Relaxed point defects in STeBa2 (R-3m)

Each is one defect in a periodic cell, named by the atoms that it adds and removes. Nearby atoms may have rearranged, and its site needn't be the most stable one. Unless it was free, the lattice is the bulk crystal's, which may come from another functional.

Ba in place of one S atom (Ba25S11Te12, charge +2, atomic moments summing to 0.5 μB), relaxed in r2SCAN+rVV10:
48
Lattice="-9.4478 2.7273 -7.7727 -2.3619 -9.5457 -7.7727 -11.8097 1.3637 7.7727" pbc="T T T"
Te -11.81 -4.093 -11.698
Ba -11.79 -6.807 -9.579
Ba -7.126 -6.808 -9.519
Ba -14.23 -2.832 -9.535
Ba -9.457 -2.766 -9.515
S -9.492 -5.481 -7.776
S -11.845 -1.462 -7.788
S -16.534 -1.364 -7.76
S -18.75 -5.491 -7.684
S -14.156 -5.492 -7.741
S -4.712 -5.436 -7.745
S -7.054 -1.377 -7.74
Ba -14.131 0.025 -6.08
Ba -9.493 -8.179 -6.004
Ba -7.186 -4.151 -6.044
Ba -16.488 -4.063 -5.968
Ba -11.828 -4.137 -6.004
Ba -21.153 -4.028 -5.971
Ba -9.462 -0.141 -5.954
Ba -4.846 -8.125 -5.949
Te -4.92 -2.85 -3.955
Te -14.127 -2.557 -3.953
Te -7.173 -6.831 -3.867
Te -9.502 -2.803 -3.864
Te -18.863 -2.708 -3.854
Te -16.371 1.315 -3.946
Te -11.766 1.387 -3.945
Te -7.09 1.364 -3.93
Te -11.864 -6.857 -3.77
Te -16.492 -6.804 -3.735
Ba -2.889 -1.678 -1.8
Ba -7.201 -1.363 -1.767
Ba -11.765 -1.271 -1.76
Ba -14.07 2.717 -1.76
Ba -9.467 -5.469 -1.674
Ba -14.083 -4.864 -1.735
Ba -16.527 -1.363 -1.733
Ba -18.351 2.504 -1.722
S -14.171 -0.001 0.031
S -9.467 0.031 0.029
S -4.81 0.02 -0.02
S -11.765 -3.945 0.086
Ba -11.818 1.358 1.701
Ba -14.169 -2.686 1.849
Ba -9.402 -2.701 1.804
Ba -16.494 1.34 1.854
Te -11.777 -1.332 4.039
Ba -11.853 1.347 5.884

Ba in place of one S atom (Ba25S11Te12, charge +4), loosely relaxed in r2SCAN+rVV10:
48
Lattice="-9.4478 2.7273 -7.7727 -2.3619 -9.5457 -7.7727 -11.8097 1.3637 7.7727" pbc="T T T"
Ba -11.795 -6.8 -13.865
Te -11.831 -4.205 -11.893
Ba -7.126 -6.805 -9.641
Ba -14.22 -2.766 -9.585
Ba -9.454 -2.773 -9.642
Ba -11.818 -6.825 -9.5
S -11.809 -1.431 -7.889
S -18.864 -5.509 -7.757
S -14.14 -5.476 -7.827
S -9.472 -5.473 -7.837
Ba -14.162 0.004 -6.18
Ba -7.126 -4.114 -6.101
Ba -9.573 -8.159 -6.018
Ba -5.379 -7.872 -5.956
Ba -11.846 -4.211 -6.02
Ba -16.402 -4.09 -6.03
Ba -9.499 -0.714 -5.961
Ba -20.635 -3.736 -5.9
Te -11.7 1.431 -4.165
Te -7.195 1.408 -4.13
Te -4.823 -2.785 -3.974
Te -14.095 -2.589 -3.965
Te -16.374 1.355 -3.963
Te -11.899 -6.87 -3.764
Te -16.526 -6.823 -3.843
Te -7.318 -6.721 -3.771
Te -9.479 -2.97 -3.776
Te -18.627 -2.575 -3.774
Ba -2.578 -1.492 -1.957
Ba -14.196 -5.172 -1.922
Ba -18.662 2.564 -1.92
Ba -7.144 -1.387 -1.814
Ba -11.772 -1.304 -1.783
Ba -14.102 2.728 -1.782
Ba -16.392 -1.284 -1.7
Ba -9.543 -5.504 -1.645
S -9.45 0.035 -0.055
S -4.782 0.03 -0.118
S -16.555 -4.115 -0.042
S -7.095 -4.097 -0.038
S -11.847 -4.042 0.018
S -18.922 -0.013 -0.045
S -14.093 0.043 -0.014
Ba -14.168 -2.689 1.729
Ba -9.379 -2.617 1.744
Ba -16.495 1.345 1.725
Ba -11.82 1.354 1.799
Te -11.808 -1.357 3.93

Ba in place of one S atom (Ba25S11Te12, charge -2), relaxed in r2SCAN+rVV10:
48
Lattice="-9.4478 2.7273 -7.7727 -2.3619 -9.5457 -7.7727 -11.8097 1.3637 7.7727" pbc="T T T"
Te -11.808 -4.094 -11.674
Ba -11.799 -6.815 -9.578
Ba -14.177 -2.734 -9.563
Ba -7.055 -6.841 -9.542
Ba -9.449 -2.694 -9.544
S -18.818 -5.463 -7.793
S -14.167 -5.466 -7.795
S -9.447 -5.457 -7.797
S -11.846 -1.444 -7.793
Ba -14.117 0.027 -6.062
Ba -9.467 -8.177 -6.024
Ba -4.803 -8.13 -5.999
Ba -16.527 -4.091 -6.025
Ba -11.811 -4.111 -6.025
Ba -7.096 -4.094 -6.042
Ba -21.188 -4.049 -6.009
Ba -9.441 -0.082 -6.01
Te -16.539 -6.826 -3.914
Te -11.833 -6.835 -3.896
Te -7.121 -6.815 -3.902
Te -9.461 -2.752 -3.901
Te -18.878 -2.72 -3.903
Te -14.158 -2.704 -3.915
Te -4.744 -2.739 -3.912
Te -16.496 1.353 -3.915
Te -11.784 1.378 -3.915
Te -7.082 1.368 -3.901
Ba -9.502 -5.485 -1.756
Ba -14.175 -5.372 -1.805
Ba -16.524 -1.365 -1.772
Ba -7.092 -1.367 -1.79
Ba -2.436 -1.411 -1.805
Ba -11.809 -1.349 -1.79
Ba -18.813 2.672 -1.817
Ba -14.154 2.718 -1.79
S -7.088 -4.094 -0.022
S -16.564 -4.041 -0.019
S -11.774 -4.016 -0.022
S -18.865 -0.054 -0.025
S -14.172 -0.001 -0.016
S -9.454 0.006 -0.023
S -4.802 0.006 -0.021
Ba -14.172 -2.765 1.728
Ba -9.443 -2.724 1.749
Ba -16.567 1.382 1.727
Ba -11.818 1.36 1.765
Te -11.813 -1.364 3.86
Ba -11.812 1.362 7.746

Ba in place of one S atom (Ba25S11Te12, charge -4), relaxed in r2SCAN+rVV10:
48
Lattice="-9.4478 2.7273 -7.7727 -2.3619 -9.5457 -7.7727 -11.8097 1.3637 7.7727" pbc="T T T"
Te -11.806 -4.106 -11.666
Ba -11.814 -6.826 -9.565
Ba -7.056 -6.829 -9.539
Ba -14.197 -2.757 -9.548
Ba -9.44 -2.697 -9.54
S -14.166 -5.465 -7.775
S -9.471 -5.47 -7.81
S -4.776 -5.366 -7.774
S -11.839 -1.493 -7.8
S -7.034 -1.455 -7.775
S -18.777 -5.498 -7.746
Ba -7.15 -4.126 -6.053
Ba -14.078 0.049 -6.12
Ba -9.505 -8.173 -6.007
Ba -16.499 -4.082 -6.003
Ba -11.829 -4.142 -6.008
Ba -4.949 -8.044 -5.94
Ba -21.021 -3.963 -5.926
Ba -9.437 -0.247 -5.945
Te -4.835 -2.794 -3.961
Te -16.404 1.335 -3.951
Te -16.528 -6.825 -3.89
Te -14.135 -2.614 -3.947
Te -11.761 1.388 -3.926
Te -7.091 1.369 -3.884
Te -11.858 -6.844 -3.848
Te -7.216 -6.792 -3.826
Te -9.487 -2.843 -3.83
Te -18.788 -2.666 -3.815
Ba -2.604 -1.496 -1.852
Ba -14.183 -5.207 -1.832
Ba -7.123 -1.376 -1.772
Ba -11.792 -1.316 -1.768
Ba -18.668 2.586 -1.837
Ba -14.115 2.717 -1.769
Ba -9.544 -5.506 -1.655
Ba -16.473 -1.332 -1.725
S -7.087 -4.093 -0.001
S -11.781 -3.963 0.025
S -14.151 0.011 0.034
S -9.455 0.009 0
S -4.845 0.039 -0.03
Ba -14.18 -2.76 1.765
Ba -9.425 -2.702 1.772
Ba -16.565 1.371 1.765
Ba -11.806 1.367 1.789
Te -11.814 -1.349 3.893
Ba -11.812 1.361 7.766

Ba in place of one S atom (Ba25S11Te12, charge +3, atomic moments summing to 0.2 μB), loosely relaxed in r2SCAN+rVV10:
48
Lattice="-9.4478 2.7273 -7.7727 -2.3619 -9.5457 -7.7727 -11.8097 1.3637 7.7727" pbc="T T T"
Te -11.806 -4.079 -11.676
Ba -11.793 -6.81 -9.582
Ba -7.135 -6.799 -9.504
Ba -14.232 -2.838 -9.537
Ba -9.452 -2.783 -9.504
S -9.511 -5.493 -7.763
S -16.517 -1.355 -7.757
S -11.809 -1.435 -7.787
S -18.806 -5.475 -7.69
S -14.166 -5.489 -7.738
S -4.726 -5.423 -7.74
S -7.056 -1.385 -7.739
Ba -14.112 0.032 -6.084
Ba -9.49 -8.19 -6.008
Ba -7.205 -4.162 -6.046
Ba -16.492 -4.055 -5.982
Ba -11.836 -4.127 -6.008
Ba -4.831 -8.1 -5.936
Ba -21.154 -4.032 -5.912
Ba -9.428 -0.138 -5.935
Te -4.942 -2.857 -3.971
Te -14.145 -2.542 -3.972
Te -16.359 1.29 -3.971
Te -11.755 1.392 -3.958
Te -7.182 -6.838 -3.865
Te -9.509 -2.806 -3.862
Te -7.074 1.361 -3.906
Te -18.848 -2.703 -3.842
Te -16.505 -6.814 -3.74
Te -11.838 -6.839 -3.714
Ba -2.949 -1.704 -1.796
Ba -7.21 -1.362 -1.764
Ba -11.77 -1.266 -1.771
Ba -14.066 2.711 -1.771
Ba -9.42 -5.441 -1.663
Ba -14.123 -4.801 -1.742
Ba -16.518 -1.357 -1.716
Ba -18.306 2.44 -1.741
S -14.16 0.005 0.038
S -9.474 0.019 0.036
S -4.786 0.033 -0.014
S -11.78 -4.004 0.082
Ba -11.806 1.364 1.677
Ba -14.183 -2.693 1.843
Ba -9.395 -2.712 1.792
Ba -16.51 1.334 1.843
Te -11.79 -1.341 4.04
Ba -11.83 1.354 5.792

Ba in place of one S atom (Ba25S11Te12, charge +1, atomic moments summing to 0.9 μB), relaxed in r2SCAN+rVV10:
48
Lattice="-9.4478 2.7273 -7.7727 -2.3619 -9.5457 -7.7727 -11.8097 1.3637 7.7727" pbc="T T T"
Te -11.808 -4.095 -11.696
Ba -11.783 -6.805 -9.582
Ba -7.086 -6.83 -9.512
Ba -14.217 -2.817 -9.539
Ba -9.458 -2.725 -9.512
S -14.155 -5.489 -7.753
S -9.483 -5.475 -7.782
S -11.867 -1.475 -7.764
S -16.54 -1.368 -7.763
S -18.768 -5.491 -7.701
S -4.745 -5.375 -7.724
S -7.022 -1.425 -7.723
Ba -14.152 0.012 -6.06
Ba -9.494 -8.175 -5.995
Ba -4.827 -8.112 -5.997
Ba -16.495 -4.079 -5.972
Ba -11.824 -4.137 -5.994
Ba -7.169 -4.142 -6.025
Ba -21.153 -4.031 -5.97
Ba -9.439 -0.128 -5.996
Te -11.762 1.389 -3.961
Te -7.156 -6.835 -3.868
Te -9.495 -2.785 -3.865
Te -4.883 -2.825 -3.926
Te -14.142 -2.587 -3.941
Te -16.397 1.318 -3.937
Te -7.086 1.366 -3.925
Te -16.501 -6.821 -3.788
Te -11.84 -6.837 -3.775
Te -18.865 -2.71 -3.847
Ba -7.182 -1.36 -1.769
Ba -11.774 -1.286 -1.767
Ba -14.084 2.717 -1.767
Ba -9.469 -5.469 -1.691
Ba -14.142 -4.937 -1.72
Ba -2.816 -1.631 -1.744
Ba -16.519 -1.36 -1.731
Ba -18.438 2.489 -1.714
S -14.16 0.005 0.02
S -9.467 0.03 0.02
S -4.848 0.006 0.007
S -11.773 -3.965 0.072
Ba -11.81 1.362 1.717
Ba -14.169 -2.682 1.841
Ba -9.417 -2.701 1.801
Ba -16.491 1.338 1.845
Te -11.795 -1.335 3.985
Ba -11.823 1.357 5.922

Ba in place of one S atom (Ba25S11Te12, charge -1, atomic moments summing to 0.5 μB), relaxed in r2SCAN+rVV10:
48
Lattice="-9.4478 2.7273 -7.7727 -2.3619 -9.5457 -7.7727 -11.8097 1.3637 7.7727" pbc="T T T"
Te -11.814 -4.098 -11.702
Ba -11.802 -6.818 -9.59
Ba -7.077 -6.834 -9.563
Ba -14.199 -2.772 -9.569
Ba -9.441 -2.718 -9.555
S -18.783 -5.475 -7.753
S -14.166 -5.476 -7.795
S -9.462 -5.47 -7.817
S -11.851 -1.462 -7.805
Ba -7.124 -4.125 -6.067
Ba -14.132 0.045 -6.089
Ba -9.489 -8.17 -6.02
Ba -4.89 -8.083 -5.98
Ba -11.831 -4.155 -6.029
Ba -16.491 -4.091 -6.013
Ba -21.07 -3.946 -5.961
Ba -9.476 -0.237 -5.969
Te -11.773 1.39 -3.953
Te -7.123 1.386 -3.984
Te -11.845 -6.848 -3.86
Te -7.163 -6.812 -3.883
Te -9.485 -2.824 -3.871
Te -4.809 -2.777 -3.948
Te -18.81 -2.684 -3.87
Te -14.138 -2.638 -3.943
Te -16.46 1.354 -3.93
Te -16.497 -6.845 -3.833
Ba -2.552 -1.513 -1.855
Ba -14.142 -5.22 -1.844
Ba -7.124 -1.365 -1.802
Ba -11.794 -1.305 -1.788
Ba -18.729 2.627 -1.834
Ba -14.134 2.711 -1.797
Ba -9.492 -5.505 -1.726
Ba -16.493 -1.332 -1.747
S -4.835 0.018 -0.058
S -7.087 -4.093 -0.023
S -16.574 -4.036 -0.039
S -11.767 -3.994 -0.007
S -18.858 -0.06 -0.006
S -14.154 0.014 0.004
S -9.456 0.017 -0.023
Ba -14.181 -2.741 1.737
Ba -16.545 1.373 1.746
Ba -9.417 -2.683 1.755
Ba -11.813 1.362 1.776
Te -11.807 -1.361 3.885
Ba -11.811 1.362 7.751

Ba in place of one S atom (Ba25S11Te12, charge -3, atomic moments summing to 0.5 μB), relaxed in r2SCAN+rVV10:
48
Lattice="-9.4478 2.7273 -7.7727 -2.3619 -9.5457 -7.7727 -11.8097 1.3637 7.7727" pbc="T T T"
Te -11.811 -4.093 -11.661
Ba -11.808 -6.82 -9.567
Ba -7.066 -6.83 -9.533
Ba -14.19 -2.75 -9.542
Ba -9.447 -2.705 -9.533
S -18.809 -5.479 -7.756
S -14.165 -5.47 -7.774
S -9.461 -5.464 -7.799
S -4.759 -5.398 -7.773
S -11.837 -1.454 -7.79
Ba -14.104 0.034 -6.078
Ba -9.484 -8.174 -6.009
Ba -16.509 -4.085 -6.008
Ba -11.817 -4.124 -6.011
Ba -7.132 -4.113 -6.042
Ba -4.898 -8.08 -5.939
Ba -21.086 -3.998 -5.93
Ba -9.443 -0.187 -5.945
Te -16.537 -6.817 -3.892
Te -11.837 -6.834 -3.867
Te -4.802 -2.775 -3.936
Te -14.145 -2.656 -3.934
Te -16.446 1.343 -3.932
Te -11.783 1.376 -3.91
Te -7.084 1.359 -3.883
Te -7.174 -6.799 -3.843
Te -9.476 -2.802 -3.842
Te -18.819 -2.682 -3.84
Ba -14.177 -5.269 -1.832
Ba -2.536 -1.459 -1.846
Ba -7.113 -1.373 -1.768
Ba -11.804 -1.333 -1.765
Ba -18.722 2.623 -1.836
Ba -14.137 2.716 -1.767
Ba -9.518 -5.492 -1.699
Ba -16.489 -1.345 -1.734
S -7.087 -4.093 -0.002
S -11.783 -4.003 0.014
S -18.861 -0.06 -0.003
S -14.16 0.007 0.023
S -9.457 0.013 -0.002
S -4.812 0.022 -0.02
Ba -0.001 -0.002 -0.003
Ba -14.174 -2.752 1.758
Ba -9.431 -2.707 1.766
Ba -16.555 1.373 1.756
Ba -11.812 1.362 1.791
Te -11.809 -1.363 3.887

Ba in place of one Te atom (Ba25S12Te11, charge +2, atomic moments summing to 0.5 μB), relaxed in r2SCAN+rVV10:
48
Lattice="-9.4478 2.7273 -7.7727 -2.3619 -9.5457 -7.7727 -11.8097 1.3637 7.7727" pbc="T T T"
S -11.806 -6.816 -15.487
Te -11.805 -4.022 -11.629
Ba -6.965 -6.754 -9.642
Ba -11.8 -6.733 -9.479
Ba -14.193 -2.69 -9.535
Ba -9.441 -2.678 -9.533
S -14.251 -5.375 -7.83
S -9.351 -5.37 -7.837
S -18.884 -5.452 -7.699
S -11.803 -1.362 -7.746
S -7.085 -1.416 -7.657
Ba -9.05 -8.112 -6.392
Ba -11.806 -4.086 -6.064
Ba -4.669 -8.159 -5.96
Ba -21.277 -4.061 -5.956
Ba -7.058 -4.069 -5.98
Ba -16.521 -4.042 -6.002
Ba -14.15 0.004 -5.993
Ba -9.512 -0.018 -5.88
Te -16.327 -6.819 -3.914
Te -7.204 -6.781 -3.903
Te -18.911 -2.668 -3.918
Te -14.144 -2.739 -3.878
Te -16.64 1.57 -3.925
Te -9.479 -2.788 -3.835
Te -4.7 -2.696 -3.848
Te -11.839 1.406 -3.796
Te -7.095 1.391 -3.826
Ba -16.575 -1.367 -1.803
Ba -11.83 -1.375 -1.777
Ba -7.082 -1.372 -1.778
Ba -2.299 -1.367 -1.756
Ba -14.262 2.823 -1.824
Ba -14.14 -5.404 -1.667
Ba -9.462 -5.437 -1.664
Ba -18.895 2.557 -1.298
S -14.334 -0.017 -0.116
S -4.582 -0.018 -0.094
S -16.498 -4.077 0.003
S -11.816 -4.036 0.035
S -7.098 -4.045 0.011
S -9.431 0.155 0.25
Ba -12.194 1.401 1.335
Ba -9.451 -2.738 1.723
Ba -14.186 -2.695 1.782
Ba -16.539 1.38 1.875
Ba -9.488 1.259 3.356
Te -11.728 -1.165 3.841

Ba in place of one Te atom (Ba25S12Te11, charge +4), loosely relaxed in r2SCAN+rVV10:
48
Lattice="-9.4478 2.7273 -7.7727 -2.3619 -9.5457 -7.7727 -11.8097 1.3637 7.7727" pbc="T T T"
Te -11.806 -4.013 -11.632
Ba -6.979 -6.752 -9.675
Ba -14.19 -2.709 -9.559
Ba -9.427 -2.688 -9.562
Ba -11.806 -6.736 -9.524
S -23.569 -5.426 -7.763
S -18.944 -5.433 -7.769
S -9.43 -5.401 -7.777
S -11.801 -1.327 -7.764
S -14.171 -5.409 -7.747
S -4.734 -5.433 -7.745
S -7.106 -1.463 -7.624
Ba -8.918 -8.17 -6.453
Ba -11.8 -3.922 -6.152
Ba -16.515 -4.062 -5.995
Ba -14.158 0.018 -5.978
Ba -4.666 -8.179 -5.935
Ba -21.277 -4.059 -5.949
Ba -7.085 -4.096 -5.947
Ba -9.515 -0.01 -5.854
Te -16.297 -6.805 -3.91
Te -7.271 -6.8 -3.876
Te -14.133 -2.79 -3.881
Te -18.911 -2.663 -3.947
Te -4.678 -2.719 -3.855
Te -16.67 1.605 -3.928
Te -9.519 -2.821 -3.811
Te -11.861 1.394 -3.782
Te -7.094 1.378 -3.828
Ba -16.615 -1.378 -1.829
Ba -11.87 -1.393 -1.79
Ba -7.028 -1.384 -1.816
Ba -2.25 -1.373 -1.79
Ba -14.275 2.812 -1.815
Ba -14.275 -5.351 -1.573
Ba -9.333 -5.359 -1.552
Ba -18.904 2.457 -1.259
S -14.405 -0.058 -0.145
S -4.508 -0.063 -0.142
S -11.816 -4.069 -0.014
S -7.057 -4.022 0.03
S -9.432 0.319 0.41
Ba -12.311 1.35 1.297
Ba -9.446 -2.736 1.714
Ba -14.173 -2.698 1.796
Ba -16.544 1.361 1.891
Ba -9.436 1.32 3.269
Te -11.644 -1.118 3.829

Ba in place of one Te atom (Ba25S12Te11, charge +3, atomic moments summing to 0.2 μB), loosely relaxed in r2SCAN+rVV10:
48
Lattice="-9.4478 2.7273 -7.7727 -2.3619 -9.5457 -7.7727 -11.8097 1.3637 7.7727" pbc="T T T"
S -11.781 -6.803 -15.502
Te -11.8 -4.009 -11.629
Ba -6.968 -6.756 -9.655
Ba -11.803 -6.731 -9.53
Ba -14.18 -2.701 -9.529
Ba -9.44 -2.683 -9.534
S -14.176 -5.415 -7.753
S -9.421 -5.397 -7.775
S -18.898 -5.453 -7.714
S -11.804 -1.358 -7.724
S -7.102 -1.426 -7.646
Ba -8.938 -8.136 -6.399
Ba -4.65 -8.161 -5.956
Ba -7.062 -4.081 -5.962
Ba -21.271 -4.046 -5.952
Ba -16.525 -4.045 -5.999
Ba -11.798 -4.009 -6.032
Ba -14.165 0.015 -5.99
Ba -9.52 -0.004 -5.862
Te -16.346 -6.814 -3.915
Te -7.171 -6.782 -3.879
Te -18.922 -2.664 -3.925
Te -14.168 -2.722 -3.879
Te -16.651 1.58 -3.921
Te -9.47 -2.758 -3.815
Te -4.68 -2.715 -3.843
Te -11.86 1.406 -3.79
Te -7.089 1.39 -3.832
Ba -16.611 -1.373 -1.821
Ba -11.853 -1.378 -1.788
Ba -7.046 -1.374 -1.79
Ba -2.268 -1.375 -1.768
Ba -14.267 2.824 -1.823
Ba -14.142 -5.401 -1.686
Ba -9.462 -5.429 -1.681
Ba -18.895 2.54 -1.266
S -14.393 -0.049 -0.143
S -4.535 -0.042 -0.115
S -16.5 -4.081 -0.01
S -11.813 -4.034 0.021
S -7.097 -4.045 0
S -9.439 0.281 0.319
Ba -12.312 1.362 1.309
Ba -9.446 -2.746 1.706
Ba -14.182 -2.706 1.78
Ba -16.548 1.36 1.891
Ba -9.49 1.246 3.253
Te -11.698 -1.177 3.845

Ba in place of one Te atom (Ba25S12Te11, charge +1, atomic moments summing to 0.2 μB), relaxed in r2SCAN+rVV10:
48
Lattice="-9.4478 2.7273 -7.7727 -2.3619 -9.5457 -7.7727 -11.8097 1.3637 7.7727" pbc="T T T"
S -11.816 -6.811 -15.483
Te -11.798 -4.021 -11.625
Ba -6.981 -6.755 -9.628
Ba -11.794 -6.737 -9.461
Ba -14.196 -2.689 -9.539
Ba -9.441 -2.676 -9.525
S -14.259 -5.366 -7.839
S -9.347 -5.358 -7.828
S -18.875 -5.44 -7.692
S -11.813 -1.365 -7.745
S -7.079 -1.408 -7.673
Ba -9.064 -8.102 -6.383
Ba -11.809 -4.093 -6.066
Ba -4.673 -8.16 -5.957
Ba -21.285 -4.076 -5.957
Ba -7.053 -4.06 -5.982
Ba -16.519 -4.04 -5.999
Ba -14.15 0.01 -5.98
Ba -9.502 -0.004 -5.895
Te -16.364 -6.809 -3.899
Te -7.182 -6.779 -3.91
Te -18.916 -2.675 -3.919
Te -14.134 -2.743 -3.873
Te -4.702 -2.691 -3.851
Te -16.618 1.542 -3.94
Te -9.479 -2.776 -3.843
Te -11.832 1.407 -3.793
Te -7.1 1.39 -3.822
Ba -16.573 -1.371 -1.8
Ba -11.826 -1.37 -1.768
Ba -7.082 -1.365 -1.77
Ba -2.308 -1.365 -1.755
Ba -14.264 2.826 -1.824
Ba -14.14 -5.418 -1.671
Ba -9.451 -5.436 -1.67
Ba -18.897 2.578 -1.32
S -14.323 -0.016 -0.113
S -4.584 -0.016 -0.084
S -16.496 -4.078 0.004
S -11.816 -4.046 0.032
S -7.095 -4.042 0.014
S -9.432 0.121 0.223
Ba -12.197 1.423 1.363
Ba -9.456 -2.746 1.727
Ba -14.182 -2.69 1.783
Ba -16.545 1.389 1.865
Ba -9.469 1.201 3.309
Te -11.735 -1.167 3.853
